Relaxed structures: Pm-3n Nb3Sn(100) on Pnma NiSi(001)

3 cells of Nb3Sn(100) on 5 of NiSi(001), with [010] along [100]; the film is strained by +4.8% and −3.4% in the plane and −0.1% along its normal. The learned potential PET-MAD placed the film on the substrate, for up to three pairs of terminations. DFT then relaxed up to 6 Å on each side of the interface, with the rest of the substrate held and the rest of the film rigid, and the same atoms of each slab alone.

The interface (45 Nb, 50 Ni, 50 Si and 15 Sn atoms), relaxed in r2SCAN+rVV10:
160
Lattice="0 5.109 0 -16.6426 0 0 0 0 40.32" pbc="T T F"
Si -14.145 0.936 7.33
Si -10.816 0.936 7.33
Si -7.488 0.936 7.33
Si -4.159 0.936 7.33
Si -0.831 0.936 7.33
Ni -15.811 2.421 7.747
Ni -12.482 2.421 7.747
Ni -9.154 2.421 7.747
Ni -5.825 2.421 7.747
Ni -2.497 2.421 7.747
Ni -15.81 5.022 8.409
Ni -12.481 5.022 8.409
Ni -9.153 5.022 8.409
Ni -5.824 5.022 8.409
Ni -2.496 5.022 8.409
Si -14.146 3.463 8.884
Si -10.818 3.463 8.884
Si -7.489 3.463 8.884
Si -4.161 3.463 8.884
Si -0.832 3.463 8.884
Si -15.81 1.612 9.902
Si -12.482 1.612 9.902
Si -9.153 1.612 9.902
Si -5.825 1.612 9.902
Si -2.496 1.612 9.902
Ni -14.146 0.024 10.457
Ni -10.818 0.024 10.457
Ni -7.489 0.024 10.457
Ni -4.161 0.024 10.457
Ni -0.832 0.024 10.457
Ni -14.146 2.599 11.117
Ni -10.818 2.599 11.117
Ni -7.489 2.599 11.117
Ni -4.161 2.599 11.117
Ni -0.832 2.599 11.117
Si -15.81 4.193 11.714
Si -12.481 4.193 11.714
Si -9.153 4.193 11.714
Si -5.824 4.193 11.714
Si -2.496 4.193 11.714
Si -14.146 0.914 12.629
Si -10.818 0.914 12.629
Si -7.489 0.914 12.629
Si -4.161 0.914 12.629
Si -0.832 0.914 12.629
Ni -15.81 2.513 13.217
Ni -12.482 2.513 13.217
Ni -9.153 2.513 13.217
Ni -5.825 2.513 13.217
Ni -2.496 2.513 13.217
Ni -15.81 5.068 13.9
Ni -12.482 5.068 13.9
Ni -9.153 5.068 13.9
Ni -5.825 5.068 13.9
Ni -2.496 5.068 13.9
Si -14.146 3.469 14.488
Si -10.818 3.469 14.488
Si -7.489 3.469 14.488
Si -4.161 3.469 14.488
Si -0.832 3.469 14.488
Si -15.81 1.639 15.417
Si -12.516 1.632 15.439
Si -9.15 1.635 15.395
Si -5.828 1.635 15.395
Si -2.462 1.633 15.439
Ni -10.823 0.047 15.982
Ni -7.489 0.023 16.008
Ni -4.155 0.047 15.983
Ni -14.181 0.015 16.086
Ni -0.797 0.015 16.087
Ni -10.803 2.608 16.634
Ni -7.489 2.563 16.617
Ni -4.175 2.608 16.634
Ni -14.185 2.577 16.714
Ni -0.793 2.577 16.713
Si -12.462 4.172 17.278
Si -9.16 4.181 17.272
Si -5.818 4.181 17.273
Si -2.516 4.172 17.279
Si -15.81 4.17 17.47
Si -7.489 0.827 18.216
Si -10.763 1.04 18.189
Si -4.216 1.04 18.19
Si -14.077 0.918 18.316
Si -0.901 0.919 18.316
Ni -8.988 2.481 18.733
Ni -5.99 2.482 18.734
Ni -12.471 2.499 18.768
Ni -2.507 2.499 18.768
Ni -15.807 2.527 19.074
Ni -12.15 4.959 19.427
Ni -9.31 5.038 19.434
Ni -5.67 5.038 19.435
Ni -2.826 4.961 19.428
Ni -15.81 0.069 19.561
Si -7.491 3.772 19.959
Si -10.689 3.239 20.113
Si -4.288 3.24 20.113
Si -14.108 3.775 20.125
Si -0.869 3.771 20.121
Nb -7.49 1.259 20.918
Nb -13.539 1.275 20.972
Nb -1.432 1.274 20.972
Nb -15.806 2.453 22.195
Nb -10.27 5.084 22.157
Nb -4.697 5.083 22.159
Nb -15.802 5.101 22.397
Sn -12.968 3.82 22.508
Sn -7.484 3.761 22.534
Sn -1.998 3.819 22.508
Nb -10.313 2.513 22.596
Nb -4.656 2.514 22.596
Nb -12.999 1.244 23.723
Nb -7.482 1.199 23.703
Nb -1.971 1.244 23.723
Sn -15.805 1.246 25.005
Sn -10.246 1.133 25.067
Sn -4.721 1.134 25.068
Nb -11.668 3.727 25.091
Nb -8.861 3.706 25.079
Nb -6.107 3.706 25.079
Nb -3.3 3.727 25.09
Nb -14.402 3.79 25.071
Nb -0.566 3.79 25.072
Nb -13.055 1.2 26.317
Nb -7.485 1.189 26.318
Nb -1.913 1.201 26.317
Nb -15.806 2.49 27.69
Nb -10.259 2.49 27.69
Nb -4.711 2.49 27.69
Sn -13.03 3.747 27.689
Sn -7.483 3.747 27.689
Sn -1.935 3.747 27.689
Nb -15.804 5.004 27.69
Nb -10.256 5.004 27.69
Nb -4.709 5.004 27.69
Nb -13.031 1.193 29.073
Nb -7.483 1.193 29.073
Nb -1.936 1.193 29.073
Sn -15.804 1.194 30.225
Sn -10.256 1.194 30.225
Sn -4.709 1.194 30.225
Nb -14.398 3.75 30.359
Nb -11.664 3.748 30.363
Nb -8.851 3.75 30.359
Nb -6.116 3.748 30.363
Nb -3.303 3.75 30.359
Nb -0.569 3.748 30.363
Nb -13.031 1.195 31.726
Nb -7.483 1.195 31.726
Nb -1.936 1.195 31.726
Nb -15.812 2.393 32.77
Nb -10.264 2.393 32.77
Nb -4.716 2.393 32.77
Nb -15.813 5.1 32.763
Nb -10.266 5.1 32.763
Nb -4.718 5.1 32.763
Sn -13.033 3.747 33.064
Sn -7.486 3.747 33.064
Sn -1.938 3.747 33.064

The strained slab of Pm-3n Nb3Sn(100) alone (45 Nb and 15 Sn atoms), relaxed in r2SCAN+rVV10:
60
Lattice="0 5.109 0 -16.6426 0 0 0 0 25.6" pbc="T T F"
Nb -13.922 1.174 6.819
Nb -1.058 1.174 6.822
Nb -7.513 1.169 6.906
Sn -12.949 3.729 7.872
Sn -2.026 3.729 7.877
Sn -7.485 3.725 8.018
Nb -10.181 2.403 8.171
Nb -4.791 2.401 8.169
Nb -10.176 5.049 8.175
Nb -4.796 5.048 8.176
Nb -15.808 2.441 8.254
Nb -15.809 5.018 8.254
Nb -12.937 1.174 9.281
Nb -2.035 1.174 9.286
Nb -7.486 1.172 9.401
Nb -14.365 3.728 10.67
Nb -11.706 3.728 10.664
Nb -8.863 3.728 10.692
Nb -6.112 3.729 10.692
Nb -3.268 3.729 10.665
Nb -0.605 3.728 10.672
Sn -15.807 1.174 10.795
Sn -10.252 1.174 10.764
Sn -4.721 1.175 10.765
Nb -13.057 1.173 11.964
Nb -7.489 1.173 12.011
Nb -1.915 1.173 11.964
Nb -15.808 2.471 13.343
Nb -10.261 2.471 13.343
Nb -4.713 2.471 13.343
Sn -13.032 3.728 13.343
Sn -7.485 3.728 13.343
Sn -1.937 3.728 13.343
Nb -15.806 4.985 13.344
Nb -10.258 4.985 13.344
Nb -4.71 4.985 13.344
Nb -13.033 1.174 14.727
Nb -7.485 1.174 14.727
Nb -1.938 1.174 14.727
Sn -15.806 1.174 15.879
Sn -10.258 1.174 15.879
Sn -4.711 1.174 15.879
Nb -14.4 3.731 16.013
Nb -11.666 3.728 16.017
Nb -8.852 3.731 16.013
Nb -6.118 3.728 16.017
Nb -3.305 3.731 16.013
Nb -0.571 3.728 16.017
Nb -13.033 1.175 17.379
Nb -7.485 1.175 17.379
Nb -1.938 1.175 17.379
Nb -15.813 2.373 18.424
Nb -10.266 2.373 18.424
Nb -4.718 2.373 18.424
Nb -15.815 5.081 18.416
Nb -10.268 5.081 18.416
Nb -4.72 5.081 18.416
Sn -13.035 3.728 18.717
Sn -7.488 3.728 18.717
Sn -1.94 3.728 18.717

The interface (45 Nb, 50 Ni, 50 Si and 15 Sn atoms), relaxed in r2SCAN+rVV10:
160
Lattice="0 5.109 0 -16.6426 0 0 0 0 40.32" pbc="T T F"
Si -14.145 0.936 7.254
Si -10.816 0.936 7.254
Si -7.488 0.936 7.254
Si -4.159 0.936 7.254
Si -0.831 0.936 7.254
Ni -15.811 2.421 7.671
Ni -12.482 2.421 7.671
Ni -9.154 2.421 7.671
Ni -5.825 2.421 7.671
Ni -2.497 2.421 7.671
Ni -15.81 5.022 8.333
Ni -12.481 5.022 8.333
Ni -9.153 5.022 8.333
Ni -5.824 5.022 8.333
Ni -2.496 5.022 8.333
Si -14.146 3.463 8.808
Si -10.818 3.463 8.808
Si -7.489 3.463 8.808
Si -4.161 3.463 8.808
Si -0.832 3.463 8.808
Si -15.81 1.612 9.826
Si -12.482 1.612 9.826
Si -9.153 1.612 9.826
Si -5.825 1.612 9.826
Si -2.496 1.612 9.826
Ni -14.146 0.024 10.381
Ni -10.818 0.024 10.381
Ni -7.489 0.024 10.381
Ni -4.161 0.024 10.381
Ni -0.832 0.024 10.381
Ni -14.146 2.599 11.041
Ni -10.818 2.599 11.041
Ni -7.489 2.599 11.041
Ni -4.161 2.599 11.041
Ni -0.832 2.599 11.041
Si -15.81 4.193 11.638
Si -12.481 4.193 11.638
Si -9.153 4.193 11.638
Si -5.824 4.193 11.638
Si -2.496 4.193 11.638
Si -14.146 0.914 12.553
Si -10.818 0.914 12.553
Si -7.489 0.914 12.553
Si -4.161 0.914 12.553
Si -0.832 0.914 12.553
Ni -15.81 2.513 13.141
Ni -12.482 2.513 13.141
Ni -9.153 2.513 13.141
Ni -5.825 2.513 13.141
Ni -2.496 2.513 13.141
Ni -15.81 5.068 13.824
Ni -12.482 5.068 13.824
Ni -9.153 5.068 13.824
Ni -5.825 5.068 13.824
Ni -2.496 5.068 13.824
Si -14.146 3.469 14.412
Si -10.818 3.469 14.412
Si -7.489 3.469 14.412
Si -4.161 3.469 14.412
Si -0.832 3.469 14.412
Si -15.788 1.635 15.321
Si -12.441 1.646 15.339
Si -5.866 1.646 15.34
Si -2.52 1.635 15.321
Si -9.153 1.627 15.354
Ni -14.092 0.046 15.933
Ni -4.215 0.045 15.935
Ni -0.833 0.044 15.893
Ni -10.81 0.021 15.998
Ni -7.497 0.021 15.999
Ni -0.833 2.564 16.501
Ni -14.132 2.623 16.595
Ni -10.792 2.571 16.645
Ni -7.515 2.571 16.645
Ni -4.176 2.622 16.596
Si -15.816 4.172 17.113
Si -2.491 4.171 17.115
Si -12.454 4.185 17.284
Si -9.154 4.164 17.292
Si -5.853 4.185 17.285
Si -0.832 0.747 18.104
Si -14.168 0.994 18.082
Si -4.138 0.993 18.084
Si -10.843 0.91 18.278
Si -7.466 0.91 18.279
Ni -16.169 2.489 18.606
Ni -2.138 2.488 18.61
Ni -12.357 2.481 18.769
Ni -5.951 2.481 18.77
Ni -9.155 2.536 18.867
Ni -15.687 5.056 19.303
Ni -2.617 5.053 19.306
Ni -9.155 5.094 19.392
Si -14.324 3.2 19.45
Si -3.985 3.2 19.451
Ni -12.82 5.056 19.523
Ni -5.491 5.055 19.523
Si -11.033 3.844 20.036
Si -7.278 3.842 20.036
Si -0.83 3.801 19.977
Nb -10.59 1.549 21.224
Nb -7.726 1.55 21.225
Nb -16.082 2.059 21.436
Nb -2.235 2.067 21.438
Nb -13.237 2.073 21.483
Nb -5.08 2.08 21.484
Sn -14.643 4.683 21.654
Sn -3.673 4.69 21.653
Sn -9.157 4.157 21.787
Nb -0.838 4.684 22.488
Nb -11.914 4.465 22.57
Nb -6.4 4.468 22.571
Nb -9.16 0.594 24.118
Sn -11.899 1.904 24.05
Sn -6.42 1.906 24.051
Sn -0.838 2.056 24.052
Nb -14.7 3.241 24.104
Nb -3.619 3.243 24.102
Nb -14.706 0.769 24.159
Nb -3.613 0.771 24.16
Nb -9.16 3.093 24.231
Nb -11.93 4.468 25.419
Nb -6.39 4.469 25.42
Nb -0.838 4.588 25.376
Nb -16.115 1.962 26.718
Nb -13.298 1.967 26.718
Nb -10.568 1.962 26.718
Nb -7.75 1.967 26.718
Nb -5.02 1.962 26.718
Nb -2.203 1.967 26.718
Sn -14.708 4.519 26.719
Sn -9.16 4.519 26.719
Sn -3.613 4.519 26.719
Nb -11.935 4.519 28
Nb -6.388 4.519 28
Nb -0.841 4.519 28
Sn -11.933 1.964 29.285
Sn -6.386 1.964 29.285
Sn -0.838 1.964 29.285
Nb -14.711 0.703 29.419
Nb -9.163 0.703 29.419
Nb -3.616 0.703 29.419
Nb -14.708 3.227 29.421
Nb -9.16 3.227 29.421
Nb -3.613 3.227 29.421
Nb -11.936 4.521 30.742
Nb -6.389 4.521 30.742
Nb -0.841 4.521 30.742
Nb -16.184 1.97 31.878
Nb -13.233 1.969 31.876
Nb -10.637 1.97 31.878
Nb -7.685 1.969 31.876
Nb -5.089 1.97 31.878
Nb -2.138 1.969 31.876
Sn -14.711 4.522 32.226
Sn -9.163 4.522 32.226
Sn -3.616 4.522 32.226
Nb -11.938 4.521 33.134
Nb -6.391 4.521 33.134
Nb -0.843 4.521 33.134

The strained slab of Pm-3n Nb3Sn(100) alone (45 Nb and 15 Sn atoms), relaxed in r2SCAN+rVV10:
60
Lattice="0 5.109 0 -16.6426 0 0 0 0 25.6" pbc="T T F"
Sn -14.711 4.567 6.906
Sn -9.164 4.566 6.906
Sn -3.618 4.568 6.906
Nb -16.158 2.013 7.209
Nb -13.263 2.013 7.208
Nb -10.614 2.011 7.208
Nb -7.716 2.012 7.209
Nb -5.066 2.013 7.207
Nb -2.171 2.014 7.21
Nb -11.938 4.568 8.177
Nb -6.391 4.568 8.177
Nb -0.843 4.568 8.177
Nb -14.711 0.764 9.633
Nb -9.164 0.763 9.632
Nb -3.616 0.764 9.633
Nb -14.712 3.264 9.634
Nb -9.164 3.264 9.635
Nb -3.617 3.264 9.634
Sn -11.938 2.014 9.728
Sn -6.39 2.014 9.728
Sn -0.843 2.014 9.728
Nb -11.938 4.569 11.018
Nb -6.391 4.569 11.018
Nb -0.843 4.569 11.018
Nb -16.12 2.012 12.282
Nb -13.302 2.017 12.282
Nb -10.572 2.012 12.282
Nb -7.755 2.017 12.282
Nb -5.025 2.012 12.282
Nb -2.207 2.017 12.282
Sn -14.712 4.569 12.282
Sn -9.165 4.569 12.282
Sn -3.617 4.569 12.282
Nb -11.94 4.569 13.563
Nb -6.393 4.569 13.563
Nb -0.845 4.569 13.563
Sn -11.938 2.014 14.848
Sn -6.39 2.014 14.848
Sn -0.843 2.014 14.848
Nb -14.715 0.753 14.982
Nb -9.168 0.753 14.982
Nb -3.62 0.753 14.982
Nb -14.712 3.277 14.985
Nb -9.165 3.277 14.985
Nb -3.617 3.277 14.985
Nb -11.941 4.571 16.305
Nb -6.393 4.571 16.305
Nb -0.846 4.571 16.305
Nb -16.189 2.02 17.442
Nb -13.237 2.019 17.439
Nb -10.642 2.02 17.442
Nb -7.69 2.019 17.439
Nb -5.094 2.02 17.442
Nb -2.142 2.019 17.439
Sn -14.716 4.572 17.789
Sn -9.168 4.572 17.789
Sn -3.62 4.572 17.789
Nb -11.943 4.571 18.698
Nb -6.396 4.571 18.698
Nb -0.848 4.571 18.698
